Relaxed surfaces of HfPaN2 (P4/mmm)

Miller indices refer to the conventional cell with roughly a = 3.3 Å, c = 4.7 Å. A slab's termination, or an adsorbate's site, needn't be the most stable one. Unless it was free, the lattice is the bulk crystal's, which may come from another functional.

A (110) slab (7 Hf, 14 N and 7 Pa atoms), relaxed in r2SCAN:
28
Lattice="4.7392 0 0 0 4.7712 0 0 0 29.8137" pbc="T T F"
N 2.37 0 7.67
Pa 2.37 2.386 7.708
N 0 2.386 7.804
Hf 0 0 8.052
N 2.37 2.386 10.061
N 0 0 10.219
Pa 2.37 0 10.159
Hf 0 2.386 10.166
Hf 0 0 12.543
N 2.37 0 12.526
N 0 2.386 12.536
Pa 2.37 2.386 12.516
N 0 0 14.907
Pa 2.37 0 14.907
Hf 0 2.386 14.907
N 2.37 2.386 14.907
Hf 0 0 17.271
N 2.37 0 17.288
N 0 2.386 17.277
Pa 2.37 2.386 17.298
N 0 0 19.595
Hf 0 2.386 19.648
Pa 2.37 0 19.655
N 2.37 2.386 19.752
Hf 0 0 21.761
N 0 2.386 22.009
N 2.37 0 22.144
Pa 2.37 2.386 22.106

A (001) slab (3 Hf, 6 N and 3 Pa atoms), relaxed in r2SCAN with the first 4 atoms held:
12
Lattice="3.3738 0 0 0 3.3738 0 0 0 27.348" pbc="T T F"
N 0 0 12.489
Pa 1.687 1.687 12.489
Hf 0 0 14.859
N 1.687 1.687 14.859
N 0 0 7.826
Pa 1.687 1.687 7.804
Hf 0 0 10.133
N 1.687 1.687 10.091
N 0 0 17.229
Pa 1.687 1.687 17.214
Hf 0 0 19.457
N 1.687 1.687 19.674

A (210) slab (14 Hf, 28 N and 14 Pa atoms), relaxed in r2SCAN:
56
Lattice="7.544 0 0 0 9.4784 0 0 0 26.0616" pbc="T T F"
N 0.335 7.466 7.908
Hf 0.273 0.007 8.07
Pa 2.372 7.005 8.433
Pa 2.379 2.457 8.546
N 2.339 9.467 8.588
N 2.455 4.699 8.727
N 4.481 2.396 9.171
N 4.471 7.059 9.23
Hf 4.411 0.02 9.478
Hf 4.441 4.71 9.645
Pa 6.714 2.412 9.903
Pa 6.736 7.027 9.852
N 6.796 9.442 9.971
N 6.744 4.704 10.118
N 1.469 7.064 10.627
N 1.452 2.397 10.72
Hf 1.498 0.019 10.801
Hf 1.46 4.725 10.804
Pa 3.751 2.359 11.582
Pa 3.737 7.095 11.576
N 3.759 9.462 11.556
N 3.717 4.731 11.667
N 6.084 2.355 12.205
N 6.043 7.091 12.207
Hf 6.08 9.462 12.194
Hf 6.045 4.733 12.32
Pa 0.759 2.359 13.049
N 0.751 4.726 13.034
Pa 0.75 7.099 13.013
N 0.758 9.465 13.027
Hf 3.007 9.472 13.742
N 3.01 2.351 13.855
Hf 2.973 4.723 13.867
N 2.969 7.094 13.856
N 5.336 9.47 14.395
Pa 5.316 2.356 14.485
N 5.293 4.723 14.506
Pa 5.302 7.098 14.48
Hf 0.01 4.758 15.261
N 0.057 7.136 15.341
Hf 0.049 9.464 15.257
N 0.04 2.324 15.435
N 2.309 9.443 15.943
N 2.257 4.703 16.09
Pa 2.317 2.287 16.21
Pa 2.338 7.152 16.158
Hf 4.612 9.45 16.416
Hf 4.642 4.759 16.584
N 4.582 2.32 16.832
N 4.572 7.135 16.891
N 6.598 9.438 17.335
N 6.714 4.728 17.474
Pa 6.674 7.196 17.516
Pa 6.681 2.266 17.628
Hf 1.236 4.746 17.991
N 1.173 2.726 18.153
